Relaxed structures from a DFT study of Ta on Al's site in ScAl7N8 (Cm)

They can include metastable forms and reference structures, such as a clean host or a free molecule. Learned potentials proposed many of the starting structures, and made any amorphous part.

A periodic cell (Al27N32Sc4Ta, charge +2), relaxed in r2SCAN:
64
Lattice="-5.0116 6.3218 5.4805 5.0116 6.3218 -5.4805 -5.0257 6.3218 -5.484" pbc="T T T"
Al 0.057 10.994 -8.25
N -0.644 9.488 -7.42
Al -2.513 9.414 -7.308
Ta -2.495 12.645 -7.321
N -0.532 12.644 -7.304
Al 0.018 6.322 -5.462
N 1.975 6.323 -5.462
Al -4.994 9.484 -5.463
N -3.042 9.485 -5.47
Sc -0.009 9.49 -5.486
N 2.06 9.497 -5.492
N -2.972 12.644 -5.45
Al -4.995 15.805 -5.464
N -3.042 15.804 -5.47
Al -2.47 7.88 -4.552
Al 2.562 7.932 -4.611
N -0.589 7.815 -4.505
N -5.609 7.993 -4.501
N -5.606 10.958 -4.486
Al -2.467 11.027 -4.491
N -0.598 11.164 -4.497
N -5.606 14.331 -4.486
Al -2.467 14.262 -4.492
N -5.609 17.296 -4.501
Al -0.038 4.731 -2.75
N 1.923 4.706 -2.754
N 1.922 7.939 -2.755
Al -4.955 7.974 -2.77
N -3.067 4.734 -2.73
N -3.067 7.912 -2.731
Al -0.04 7.915 -2.75
N -3.09 11.046 -2.713
Al -4.995 11.051 -2.726
Al 0.02 11.092 -2.729
Al -4.995 14.239 -2.726
N -3.09 14.243 -2.713
N -0.575 6.323 -1.936
N -5.655 9.479 -1.939
N -0.64 12.645 -1.935
Al -2.442 3.162 -1.825
N -0.525 3.157 -1.825
Al -2.493 6.323 -1.849
Al -2.442 9.484 -1.825
N -0.526 9.49 -1.826
Al -7.524 9.553 -1.828
Al -7.457 12.645 -1.835
N -5.544 12.645 -1.828
Al -2.517 12.645 -1.845
N -2.997 6.323 0.009
Sc -0.08 6.323 0.036
Sc -5.022 9.477 -0.005
N -2.953 9.47 -0.012
N -7.962 12.644 -0.013
Al -4.932 6.323 0.085
Al -2.45 11.035 0.868
Al -7.481 11.087 0.929
Al -2.46 4.717 0.951
N -5.61 7.803 0.984
Al -2.46 7.929 0.951
N -5.601 11.152 0.976
N -3.086 4.768 2.747
N -3.086 7.878 2.747
Al -4.992 7.876 2.751
Sc -5.004 6.322 5.469

A periodic cell (Al27N32Sc4Ta, atomic moments summing to 1.4 μB), relaxed in r2SCAN:
64
Lattice="-5.0116 6.3218 5.4805 5.0116 6.3218 -5.4805 -5.0257 6.3218 -5.484" pbc="T T T"
Al 0.007 11.053 -8.211
N -0.638 9.483 -7.428
Al -2.51 9.433 -7.334
Ta -2.768 12.645 -7.276
N -0.548 12.645 -7.271
Al 0.022 6.323 -5.457
N 1.983 6.323 -5.456
Al -4.982 9.5 -5.459
N -3.029 9.495 -5.472
Sc -0.004 9.487 -5.495
N 2.064 9.515 -5.503
Sc -4.985 12.645 -5.496
Al -4.982 15.79 -5.459
N -3.029 15.795 -5.473
N -2.895 12.645 -5.235
Al -2.486 7.885 -4.555
Al 2.569 7.956 -4.602
N -0.613 7.815 -4.523
N -5.595 8.001 -4.503
N -5.602 10.969 -4.495
Al -2.434 11.038 -4.46
N -0.556 11.141 -4.474
N -5.602 14.32 -4.495
Al -2.434 14.251 -4.46
N -5.595 17.288 -4.503
N 1.882 4.597 -2.848
Al -0.019 4.709 -2.767
Al -0.019 7.936 -2.767
N 1.882 8.049 -2.848
N -3.084 4.736 -2.739
Al -5.005 7.915 -2.73
N -3.084 7.91 -2.739
Al -4.983 11.045 -2.743
N -3.08 11.032 -2.683
Al 0.042 11.088 -2.72
Al -4.983 14.244 -2.743
N -3.08 14.258 -2.683
N -0.581 6.323 -2.003
Al -2.492 6.323 -1.856
Al -7.521 9.535 -1.854
N -5.649 9.485 -1.947
N -0.635 12.645 -1.937
N -0.536 3.149 -1.819
Al -2.445 3.18 -1.823
Al -2.445 9.466 -1.824
N -0.535 9.497 -1.819
Al -7.442 12.645 -1.829
N -5.529 12.645 -1.83
Al -2.515 12.645 -1.837
Al -4.985 6.323 0.044
N -3.015 6.323 0.001
Sc -5.016 9.481 -0.014
N -2.947 9.452 -0.023
N -7.976 12.645 -0.017
Sc -0.006 12.645 -0.005
Al -2.453 4.74 0.94
Al -2.453 7.906 0.94
Al -2.443 11.011 0.878
Al -7.498 11.083 0.926
N -5.568 7.827 1.006
N -5.625 11.152 0.958
N -3.066 4.784 2.755
Al -4.969 7.879 2.76
N -3.066 7.862 2.755

A periodic cell (Al27N32Sc4Ta, charge -2), relaxed in r2SCAN:
64
Lattice="-5.0116 6.3218 5.4805 5.0116 6.3218 -5.4805 -5.0257 6.3218 -5.484" pbc="T T T"
Al -0.02 11.057 -8.212
N -0.628 9.469 -7.422
Al -2.5 9.435 -7.349
Ta -2.973 12.635 -7.279
N -0.518 12.635 -7.285
N 1.996 6.314 -5.474
Al -4.959 9.523 -5.482
N -3.006 9.474 -5.476
Sc -0.008 9.47 -5.483
N 2.06 9.51 -5.52
Al -0.005 12.635 -5.465
Al -4.959 15.749 -5.482
N -3.005 15.797 -5.475
Al 0.034 6.314 -5.429
N -2.9 12.636 -5.206
Al 2.583 7.956 -4.604
N -0.608 7.806 -4.509
Al -2.475 7.874 -4.547
N -5.577 8.001 -4.526
N -5.622 10.928 -4.476
Al -2.443 11.05 -4.481
N -0.552 11.13 -4.475
Al -2.442 14.221 -4.481
N -5.622 14.343 -4.477
N -5.577 17.271 -4.527
N 1.885 4.515 -2.905
N 1.885 8.113 -2.904
N -3.106 4.717 -2.75
N -3.105 7.911 -2.75
Al -4.98 11.036 -2.753
Al -4.98 14.234 -2.754
Al 0.021 4.713 -2.717
Al -5.031 7.892 -2.73
Al 0.02 7.916 -2.718
N -3.08 11.017 -2.689
Al 0.042 11.077 -2.727
N -3.08 14.254 -2.689
N -0.67 6.315 -2.066
Al -2.521 6.314 -1.869
Al -7.512 9.516 -1.868
N -5.639 9.48 -1.941
Al -2.518 12.635 -1.857
N -0.637 12.636 -1.946
N -0.554 3.118 -1.826
Al -2.452 3.175 -1.834
Al -2.45 9.452 -1.834
N -0.553 9.51 -1.826
Al -7.435 12.636 -1.825
N -5.523 12.636 -1.818
Sc 0.002 6.314 -0.054
N -3.025 6.314 0.007
N -2.951 9.44 -0.04
Sc -5.019 9.48 -0.003
N -7.974 12.636 -0.015
Sc -0.008 12.636 -0.01
Al -2.454 4.73 0.937
Al -2.454 7.898 0.937
Al -2.429 10.993 0.876
Al -7.486 11.075 0.934
N -5.563 7.818 1.005
N -5.619 11.144 0.972
N -3.066 4.785 2.762
N -3.066 7.843 2.763
Al -4.969 7.874 2.753

A periodic cell (Al27N32Sc4Ta, charge -2, atomic moments summing to 1.2 μB), relaxed in r2SCAN:
64
Lattice="-5.0116 6.3218 5.4805 5.0116 6.3218 -5.4805 -5.0257 6.3218 -5.484" pbc="T T T"
Al -0.002 11.044 -8.219
Al -2.501 9.458 -7.356
N -0.627 9.464 -7.436
N -0.493 12.597 -7.269
Al -2.52 15.719 -7.309
Ta -2.861 12.715 -7.172
Al 0.031 6.316 -5.458
Al -4.968 9.505 -5.477
N -3.019 9.473 -5.48
Sc 0.005 9.471 -5.505
N 2.069 9.509 -5.548
Al -4.964 15.768 -5.467
N -3.032 15.871 -5.432
N -2.934 12.594 -5.124
Al -2.495 7.88 -4.559
Al 2.563 7.942 -4.634
Al -2.444 14.235 -4.552
N -0.635 7.809 -4.55
N -5.595 7.985 -4.521
N -5.629 10.922 -4.478
Al -2.438 11.011 -4.454
N -0.548 11.115 -4.469
N -5.614 14.332 -4.49
N -5.594 17.281 -4.523
N 1.812 8.088 -2.978
N 1.939 4.608 -2.882
N -3.113 7.911 -2.751
Al -0.03 7.945 -2.779
Al -4.969 14.233 -2.764
N -3.088 4.738 -2.744
Al 0.055 4.748 -2.705
Al -5.046 7.878 -2.72
Al -4.99 11.022 -2.748
N -3.087 11 -2.677
Al 0.055 11.066 -2.718
N -3.067 14.268 -2.717
N -0.657 6.355 -2.048
N -0.631 12.634 -1.952
Al -2.435 3.182 -1.858
Al -2.527 6.326 -1.856
N -5.646 9.469 -1.948
Al -2.516 12.64 -1.889
N -0.527 3.141 -1.835
Al -2.464 9.448 -1.816
N -0.562 9.502 -1.819
Al -7.44 12.622 -1.832
N -5.526 12.631 -1.836
Al -4.997 6.303 0.03
N -3.011 6.305 0.022
Sc 0.002 6.279 -0.033
N -2.964 9.439 -0.023
Sc -5.038 9.475 -0.009
N -7.976 12.647 -0.02
N -3.023 12.635 -0.031
Sc -0.005 12.63 -0.017
Al -2.451 7.899 0.944
Al -2.441 11.015 0.872
Al -7.472 11.109 0.946
Al -2.463 4.704 0.957
N -5.555 7.81 1.003
N -5.597 11.157 0.981
Al -4.968 7.876 2.748
N -3.059 4.745 2.783
N -3.065 7.854 2.765

A periodic cell (Al27N32Sc4Ta, charge -4), relaxed in r2SCAN:
64
Lattice="-5.0116 6.3218 5.4805 5.0116 6.3218 -5.4805 -5.0257 6.3218 -5.484" pbc="T T T"
Al -0.022 10.991 -8.246
N -0.596 9.434 -7.385
Ta -2.909 12.645 -7.384
Al -2.467 9.423 -7.331
N -0.15 12.645 -7.3
N -2.939 6.323 -5.473
N 2.056 6.323 -5.479
N -2.981 9.487 -5.477
N 2.087 9.54 -5.532
Al -4.931 9.577 -5.52
Al -4.931 15.712 -5.52
N -2.981 15.803 -5.477
Sc 0.016 9.465 -5.438
Al 0.096 6.323 -5.345
N -2.882 12.645 -5.282
N -5.545 8.038 -4.569
Al 2.623 7.991 -4.619
N -5.545 17.251 -4.569
N -0.584 7.812 -4.477
Al -2.446 7.89 -4.514
N -5.594 10.964 -4.464
Al -2.453 11.072 -4.501
N -0.567 11.136 -4.458
Al -2.452 14.218 -4.501
N -5.594 14.325 -4.464
N 2.042 4.485 -2.909
N 2.044 8.16 -2.908
N -3.167 4.621 -2.802
Al -5.034 7.977 -2.766
N -3.167 8.024 -2.802
N -3.05 11.048 -2.691
Al -4.949 11.069 -2.74
Al 0.061 11.055 -2.715
Al -4.949 14.221 -2.74
N -3.05 14.241 -2.691
Al 0.058 4.991 -2.639
Al 0.058 7.653 -2.639
N -1.17 6.323 -1.955
Al -2.408 3.203 -1.855
Al -2.408 9.443 -1.855
Al -7.477 9.544 -1.85
N -5.607 9.534 -1.904
Al -2.474 12.645 -1.856
N -0.594 12.645 -1.944
N -0.519 3.158 -1.846
Al -2.946 6.323 -1.833
N -0.518 9.487 -1.846
Al -7.407 12.644 -1.796
N -5.493 12.645 -1.779
Sc -0.078 6.322 -0.216
N -2.924 9.428 -0.052
Sc -4.995 9.502 0.042
Sc -10.018 12.645 -0.006
Al -5.018 6.323 0.074
N -3.105 6.323 0.144
Al -2.388 10.976 0.862
Al -2.435 4.751 0.957
N -5.579 7.832 1.023
Al -2.435 7.894 0.957
Al -7.457 11.078 0.966
N -5.596 11.155 1.004
N -3.044 4.8 2.788
N -3.044 7.845 2.788
Al -4.95 7.912 2.765

A periodic cell (Al27N32Sc4Ta, charge -4, atomic moments summing to 1 μB), relaxed in r2SCAN:
64
Lattice="-5.0116 6.3218 5.4805 5.0116 6.3218 -5.4805 -5.0257 6.3218 -5.484" pbc="T T T"
Sc -0.03 12.644 -10.943
Al -0.025 11.004 -8.233
N -0.595 9.435 -7.382
Ta -2.857 12.644 -7.359
Al -2.467 9.421 -7.327
N -0.143 12.645 -7.266
N -2.953 6.323 -5.468
N -2.984 9.471 -5.477
N 2.095 9.509 -5.523
Al -4.938 9.567 -5.501
Al -4.938 15.723 -5.502
N -2.985 15.818 -5.476
Al 0.07 6.323 -5.412
Sc 0.035 9.456 -5.435
N -2.852 12.645 -5.328
Al 2.621 7.913 -4.571
N -5.54 8.054 -4.554
N -5.54 17.235 -4.553
N -0.578 7.793 -4.478
Al -2.447 7.883 -4.508
N -5.587 10.983 -4.48
Al -2.439 11.062 -4.53
N -0.551 11.128 -4.451
Al -2.44 14.227 -4.529
N -5.587 14.307 -4.48
N 1.968 4.445 -2.904
N 1.969 8.2 -2.903
N -3.159 4.628 -2.785
Al -5.036 7.964 -2.753
N -3.159 8.018 -2.785
Al -4.954 11.066 -2.754
Al -4.954 14.222 -2.754
N -3.053 11.047 -2.727
Al 0.063 11.055 -2.702
N -3.053 14.243 -2.727
Al 0.063 4.915 -2.636
Al 0.063 7.73 -2.636
N -1.118 6.323 -1.997
N -5.607 9.532 -1.901
Al -2.481 12.645 -1.889
N -0.599 12.644 -1.939
Al -2.419 3.184 -1.847
N -0.524 3.164 -1.833
Al -2.911 6.323 -1.827
Al -7.479 9.546 -1.847
Al -2.419 9.462 -1.847
N -0.524 9.481 -1.833
Al -7.427 12.645 -1.8
N -5.516 12.644 -1.805
Sc -0.078 6.323 -0.236
N -3.005 12.645 -0.071
Sc -4.977 9.511 0.046
N -2.917 9.458 -0.043
Al -4.993 6.323 0.093
N -3.074 6.323 0.142
Al -2.39 11.054 0.909
Al -2.429 4.731 0.962
N -5.563 7.839 1.03
Al -2.43 7.914 0.962
Al -7.459 11.085 0.972
N -5.59 11.174 1.002
N -3.046 4.801 2.791
N -3.046 7.845 2.791
Al -4.948 7.912 2.778

A periodic cell (Al27N32Sc4Ta, charge -3, atomic moments summing to 0.6 μB), relaxed in r2SCAN:
64
Lattice="-5.0116 6.3218 5.4805 5.0116 6.3218 -5.4805 -5.0257 6.3218 -5.484" pbc="T T T"
Al -0.014 10.999 -8.244
N -0.605 9.442 -7.396
Al -2.474 9.435 -7.338
Ta -2.891 12.645 -7.294
N -0.172 12.644 -7.294
N -2.92 6.323 -5.473
N 2.032 6.323 -5.481
N -2.977 9.482 -5.476
Sc 0.013 9.467 -5.45
N 2.08 9.529 -5.525
Al -4.931 9.557 -5.5
Al -4.931 15.733 -5.5
N -2.977 15.807 -5.476
Al 0.07 6.323 -5.404
N -2.882 12.645 -5.277
N -5.557 8.025 -4.56
Al 2.61 7.975 -4.618
N -5.557 17.264 -4.56
N -0.557 7.803 -4.468
Al -2.431 7.885 -4.512
N -5.59 10.964 -4.478
Al -2.446 11.06 -4.495
N -0.562 11.137 -4.46
Al -2.446 14.229 -4.494
N -5.59 14.325 -4.478
N 2.016 4.535 -2.897
N 2.016 8.111 -2.896
N -3.157 4.627 -2.796
Al -5.026 7.968 -2.764
N -3.157 8.019 -2.796
Al -4.953 11.065 -2.751
Al -4.953 14.225 -2.75
N -3.052 11.048 -2.694
Al 0.061 11.061 -2.716
N -3.052 14.241 -2.694
Al 0.04 4.913 -2.617
Al 0.04 7.733 -2.617
N -1.124 6.323 -2.008
Al -7.485 9.532 -1.857
N -5.616 9.526 -1.916
Al -2.477 12.645 -1.853
N -0.596 12.645 -1.939
Al -2.418 3.194 -1.848
N -0.518 3.156 -1.835
Al -2.909 6.323 -1.846
Al -2.418 9.452 -1.849
N -0.517 9.489 -1.834
Al -7.413 12.644 -1.807
N -5.502 12.645 -1.8
Sc -0.106 6.323 -0.229
N -2.931 9.438 -0.045
Sc -4.998 9.501 0.03
Sc -10.002 12.645 -0.006
Al -4.997 6.323 0.074
N -3.075 6.323 0.122
Al -2.401 10.993 0.862
Al -2.434 4.743 0.954
N -5.574 7.831 1.021
Al -2.434 7.902 0.954
Al -7.442 11.082 0.968
N -5.569 11.165 1.012
N -3.047 4.792 2.78
Al -4.951 7.906 2.764
N -3.046 7.854 2.781

A periodic cell (Al27N32Sc4Ta, charge -3, atomic moments summing to 1.6 μB), relaxed in r2SCAN:
64
Lattice="-5.0116 6.3218 5.4805 5.0116 6.3218 -5.4805 -5.0257 6.3218 -5.484" pbc="T T T"
Sc -0.028 12.645 -10.936
Al -0.01 11.007 -8.228
Ta -2.758 12.645 -7.468
N -0.603 9.437 -7.389
Al -2.475 9.395 -7.313
N -0.218 12.645 -7.267
N -2.956 6.323 -5.47
Al -4.954 9.535 -5.486
N -2.999 9.478 -5.469
N 2.101 9.498 -5.506
Al -4.954 15.754 -5.486
N -2.999 15.811 -5.469
Al 0.057 6.323 -5.432
Sc 0.042 9.458 -5.445
N -2.846 12.645 -5.351
Al 2.603 7.892 -4.552
N -0.583 7.797 -4.485
Al -2.457 7.885 -4.511
N -5.556 8.045 -4.536
N -5.575 10.99 -4.497
Al -2.438 11.066 -4.519
N -0.557 11.127 -4.459
Al -2.439 14.224 -4.519
N -5.575 14.299 -4.497
N -5.556 17.244 -4.536
N 1.956 4.446 -2.861
N 1.955 8.199 -2.861
N -3.145 4.647 -2.769
N -3.145 7.999 -2.769
Al -4.954 11.066 -2.756
Al -4.954 14.223 -2.755
Al 0.035 4.912 -2.667
Al 0.035 7.733 -2.667
Al -5.022 7.96 -2.748
N -3.052 11.043 -2.722
Al 0.062 11.058 -2.711
N -3.052 14.246 -2.722
N -1.065 6.323 -1.97
N -5.614 9.53 -1.908
Al -2.482 12.645 -1.885
N -0.598 12.645 -1.934
Al -2.418 3.183 -1.835
N -0.516 3.172 -1.827
Al -2.859 6.323 -1.821
Al -2.418 9.463 -1.835
N -0.516 9.474 -1.827
Al -7.486 9.573 -1.833
Al -7.432 12.644 -1.805
N -5.522 12.645 -1.817
Sc -0.009 6.323 -0.212
N -3.022 12.645 -0.076
Sc -4.97 9.509 0.036
N -2.91 9.469 -0.025
Al -4.997 6.323 0.088
N -3.079 6.323 0.119
Al -2.428 4.739 0.949
Al -2.428 7.907 0.949
Al -2.408 11.075 0.928
N -5.569 7.84 1.021
Al -7.469 11.083 0.969
N -5.595 11.171 0.995
N -3.047 4.804 2.776
N -3.047 7.841 2.776
Al -4.95 7.909 2.77

A periodic cell (Al27N32Sc4Ta, charge -1, atomic moments summing to 0.6 μB), relaxed in r2SCAN:
64
Lattice="-5.0116 6.3218 5.4805 5.0116 6.3218 -5.4805 -5.0257 6.3218 -5.484" pbc="T T T"
Al -0.001 11.069 -8.203
N -0.633 9.483 -7.426
Al -2.505 9.432 -7.334
Ta -2.866 12.644 -7.335
N -0.525 12.645 -7.268
N 1.986 6.323 -5.459
Sc 5.003 6.323 -5.48
Al -4.976 9.507 -5.461
N -3.022 9.491 -5.471
Sc 0.001 9.485 -5.493
N 2.068 9.513 -5.503
Sc -4.957 12.644 -5.515
Al -4.976 15.782 -5.46
N -3.022 15.798 -5.471
Al 0.026 6.323 -5.446
N -2.865 12.645 -5.231
Al 2.575 7.955 -4.587
N -0.615 7.819 -4.524
Al -2.484 7.887 -4.549
N -5.588 8.003 -4.504
N -5.604 10.958 -4.491
Al -2.432 11.058 -4.469
N -0.546 11.133 -4.468
Al -2.431 14.231 -4.469
N -5.604 14.332 -4.491
N -5.588 17.286 -4.504
N 1.866 4.553 -2.86
N 1.866 8.093 -2.86
Al -0.019 4.707 -2.757
Al -0.019 7.938 -2.757
N -3.087 4.731 -2.737
Al -5.013 7.898 -2.722
N -3.087 7.915 -2.737
Al -4.98 11.045 -2.75
N -3.079 11.028 -2.683
Al 0.046 11.087 -2.719
Al -4.98 14.244 -2.75
N -3.079 14.261 -2.683
N -0.61 6.323 -2.035
Al -2.498 6.323 -1.851
Al -7.517 9.535 -1.854
N -5.645 9.484 -1.946
N -0.634 12.645 -1.935
N -0.544 3.138 -1.815
Al -2.447 3.178 -1.821
Al -2.447 9.468 -1.821
N -0.544 9.508 -1.815
Al -7.437 12.645 -1.824
N -5.525 12.645 -1.823
Al -2.517 12.645 -1.845
Al -5.008 6.323 0.036
N -3.023 6.323 0.011
Sc -5.011 9.482 -0.012
N -2.943 9.455 -0.022
N -7.978 12.645 -0.011
Al -2.448 4.745 0.939
Al -2.447 7.901 0.939
Al -2.436 11.012 0.893
Al -7.496 11.081 0.932
N -5.558 7.834 1.012
N -5.626 11.149 0.956
N -3.062 4.79 2.763
Al -4.965 7.88 2.761
N -3.062 7.856 2.763

A periodic cell (Al27N32Sc4Ta, charge -1, atomic moments summing to 1.9 μB), relaxed in r2SCAN:
64
Lattice="-5.0116 6.3218 5.4805 5.0116 6.3218 -5.4805 -5.0257 6.3218 -5.484" pbc="T T T"
Al -0.008 11.03 -8.227
N -0.622 9.462 -7.412
Al -2.491 9.418 -7.331
Ta -2.767 12.645 -7.306
N -0.452 12.645 -7.306
Sc -5.02 6.323 -5.486
N 2.001 6.323 -5.463
Al -4.971 9.513 -5.472
N -3.016 9.487 -5.47
Sc 0.002 9.478 -5.472
N 2.07 9.521 -5.511
Al -4.971 15.776 -5.472
N -3.015 15.803 -5.47
Al 0.04 6.323 -5.441
N -2.932 12.645 -5.27
Al 2.578 7.965 -4.603
N -0.587 7.806 -4.497
Al -2.463 7.883 -4.534
N -5.589 8.011 -4.526
N -5.603 10.97 -4.49
Al -2.452 11.053 -4.476
N -0.574 11.142 -4.474
Al -2.452 14.236 -4.476
N -5.603 14.319 -4.49
N -5.589 17.278 -4.526
N 1.946 4.553 -2.854
N 1.946 8.093 -2.854
N -3.124 4.704 -2.756
N -3.124 7.942 -2.756
Al 0.029 4.817 -2.713
Al 0.029 7.829 -2.713
Al -5.019 7.938 -2.746
N -3.067 11.034 -2.687
Al -4.971 11.055 -2.745
Al 0.043 11.073 -2.723
Al -4.971 14.234 -2.745
N -3.067 14.256 -2.687
N -0.847 6.323 -1.981
Al -7.502 9.549 -1.85
N -5.633 9.506 -1.932
N -0.62 12.645 -1.937
Al -2.433 3.192 -1.833
N -0.521 3.172 -1.828
Al -2.661 6.323 -1.847
Al -2.433 9.453 -1.833
N -0.521 9.474 -1.828
Al -7.435 12.645 -1.821
N -5.521 12.645 -1.82
Al -2.501 12.645 -1.842
Sc -0.034 6.323 -0.084
Al -5.009 6.323 0.043
N -3.066 6.323 0.041
N -2.942 9.446 -0.031
Sc -5.01 9.489 0.008
N -7.962 12.645 -0.006
Al -2.455 4.743 0.944
Al -2.455 7.903 0.944
Al -2.434 11.003 0.877
Al -7.475 11.085 0.947
N -5.586 7.826 1.007
N -5.599 11.162 0.983
N -3.064 4.791 2.762
Al -4.969 7.894 2.758
N -3.064 7.854 2.762

A periodic cell (Al27N32Sc4Ta, charge +1, atomic moments summing to 0.7 μB), relaxed in r2SCAN:
64
Lattice="-5.0116 6.3218 5.4805 5.0116 6.3218 -5.4805 -5.0257 6.3218 -5.484" pbc="T T T"
Al 0.036 11.031 -8.23
N -0.638 9.485 -7.427
Ta -2.629 12.647 -7.389
Al -2.506 9.406 -7.309
N -0.534 12.647 -7.287
Al 0.019 6.322 -5.458
Al -4.989 9.493 -5.458
N -3.036 9.49 -5.466
Sc -0.007 9.49 -5.493
N 2.063 9.507 -5.495
Sc -5.022 12.646 -5.472
Al -4.99 15.797 -5.458
N -3.036 15.798 -5.467
N 1.979 6.323 -5.449
N -2.926 12.641 -5.356
Al -2.479 7.884 -4.55
Al 2.564 7.949 -4.605
N -0.602 7.816 -4.514
N -5.605 8.001 -4.5
N -5.605 10.97 -4.494
Al -2.448 11.049 -4.482
N -0.574 11.15 -4.483
Al -2.449 14.237 -4.484
N -5.605 14.32 -4.493
N -5.606 17.289 -4.499
N 1.892 4.625 -2.784
Al -0.045 4.714 -2.761
Al -4.974 7.938 -2.75
Al -0.044 7.93 -2.761
N 1.894 8.021 -2.787
N -3.072 4.735 -2.731
N -3.071 7.911 -2.73
N -3.083 11.041 -2.7
Al -4.987 11.051 -2.737
Al 0.033 11.091 -2.725
Al -4.987 14.239 -2.736
N -3.084 14.248 -2.701
N -0.574 6.322 -1.969
N -5.649 9.484 -1.948
N -0.637 12.644 -1.932
N -0.532 3.15 -1.82
Al -2.445 3.166 -1.824
Al -2.494 6.323 -1.843
Al -2.444 9.479 -1.823
N -0.531 9.495 -1.82
Al -7.517 9.562 -1.829
Al -7.448 12.645 -1.828
N -5.535 12.645 -1.825
Al -2.516 12.644 -1.84
N -3.019 6.323 0.008
Sc -5.019 9.476 -0.012
N -2.949 9.461 -0.014
N -7.97 12.644 -0.01
Al -4.972 6.323 0.058
Al -2.458 4.737 0.943
Al -2.458 7.909 0.944
Al -2.449 11.019 0.877
Al -7.491 11.082 0.93
N -5.586 7.817 0.998
N -5.613 11.15 0.966
N -3.073 4.781 2.753
Al -4.979 7.876 2.756
N -3.074 7.865 2.753
Sc -5.012 6.323 5.477

A periodic cell (Al27N32Sc4Ta, charge +2), relaxed in r2SCAN:
64
Lattice="-5.0116 6.3218 5.4805 5.0116 6.3218 -5.4805 -5.0257 6.3218 -5.484" pbc="T T T"
Al 0.015 11.058 -8.208
N -0.635 9.484 -7.415
Al -2.521 9.475 -7.324
Al -2.444 12.643 -7.303
N -0.532 12.642 -7.297
Ta -0.053 6.319 -5.47
N 1.926 6.321 -5.463
Al -4.995 9.473 -5.466
N -3.039 9.485 -5.469
Sc -0.008 9.542 -5.488
N 2.055 9.473 -5.481
N -2.976 12.642 -5.492
Al -4.996 15.812 -5.465
N -3.039 15.799 -5.466
Al -2.528 7.927 -4.515
N -0.602 7.851 -4.452
N -5.588 7.968 -4.503
Al 2.579 7.952 -4.512
N -5.616 10.953 -4.514
Al -2.481 11.089 -4.547
N -0.599 11.169 -4.484
Al -2.481 14.195 -4.546
N -5.616 14.33 -4.517
N -5.588 17.318 -4.503
Al -4.976 10.988 -2.786
Al -4.977 14.295 -2.79
N -3.086 4.722 -2.718
Al 0.05 4.74 -2.66
N 1.942 4.751 -2.727
Al -4.996 7.905 -2.727
N -3.086 7.918 -2.718
Al 0.049 7.901 -2.663
N 1.941 7.891 -2.725
N -3.083 11.051 -2.728
Al 0.019 11.081 -2.73
N -3.085 14.233 -2.726
N -0.629 6.321 -1.951
N -5.647 9.478 -1.933
Al -7.507 12.642 -1.887
N -5.565 12.642 -1.909
Al -2.488 12.642 -1.887
N -0.62 12.641 -1.904
N -0.529 3.148 -1.819
Al -2.442 3.154 -1.823
Al -2.518 6.32 -1.84
Al -7.531 9.487 -1.841
Al -2.443 9.486 -1.823
N -0.529 9.491 -1.819
Al -4.983 6.32 0.029
N -3.031 6.32 0.013
Sc -0.019 6.319 0.002
Sc -5.018 9.423 -0.008
N -2.957 9.489 0
Sc -9.951 12.643 -0.006
N -7.835 12.643 -0.009
Al -2.469 4.728 0.938
Al -2.469 7.912 0.937
N -5.612 7.793 0.997
Al -7.54 11.036 0.966
Al -2.434 11.011 0.966
N -5.615 11.111 1.032
N -3.083 7.891 2.749
N -3.084 4.748 2.75
Al -4.992 7.88 2.751

A periodic cell (Al27N32Sc4Ta), relaxed in r2SCAN:
64
Lattice="-5.0116 6.3218 5.4805 5.0116 6.3218 -5.4805 -5.0257 6.3218 -5.484" pbc="T T T"
Al 0.013 11.052 -8.186
N -0.66 9.501 -7.428
Al -2.528 9.474 -7.326
Al -2.451 12.633 -7.31
N -0.549 12.633 -7.303
Al -2.527 15.792 -7.326
Sc -0.018 9.327 -5.487
Al -4.985 9.459 -5.462
N -3.039 9.456 -5.47
N 2.077 9.474 -5.478
N -2.934 12.633 -5.482
Al -4.985 15.807 -5.463
N -3.04 15.811 -5.469
Sc -5.006 12.633 -5.42
Al -2.439 11.045 -4.571
Al -2.44 14.221 -4.571
Al -2.526 7.856 -4.503
N -5.578 7.978 -4.482
Al 2.594 7.958 -4.519
N -5.61 10.93 -4.507
N -0.566 11.104 -4.533
N -5.611 14.336 -4.509
N -5.579 17.288 -4.483
N -0.687 7.74 -4.361
Al -4.98 10.957 -2.768
Al 0.041 11.045 -2.778
N -3.064 14.234 -2.75
Al -4.981 14.31 -2.77
N -3.106 4.722 -2.689
Al 0.007 4.765 -2.672
N 1.923 4.75 -2.733
Al -4.998 7.892 -2.705
N -3.106 7.901 -2.689
Al 0.007 7.855 -2.673
N 1.924 7.873 -2.733
N -3.063 11.035 -2.749
N -5.599 12.635 -2.008
Al -2.414 12.634 -1.965
N -0.571 12.633 -2
N -5.672 9.443 -1.948
Al -7.54 12.633 -1.87
N -0.522 3.136 -1.815
Al -2.437 3.156 -1.817
Al -2.512 6.311 -1.81
N -0.625 6.311 -1.843
Al -2.437 9.467 -1.818
N -0.521 9.485 -1.817
Ta -4.834 12.633 -0.209
Al -4.989 6.311 0.024
N -3.037 6.312 0.032
N -2.935 9.47 0.001
Sc -5.03 9.616 -0.006
N -7.992 12.634 -0.032
N -2.859 12.633 -0.038
Sc -0.034 12.633 -0.027
Al -2.469 4.716 0.93
N -5.578 7.838 0.948
Al -2.47 7.907 0.93
Al -2.418 10.986 0.962
Al -7.537 11.089 0.977
N -5.698 11.205 1.12
N -3.076 4.729 2.739
Al -4.971 7.901 2.702
N -3.076 7.893 2.739
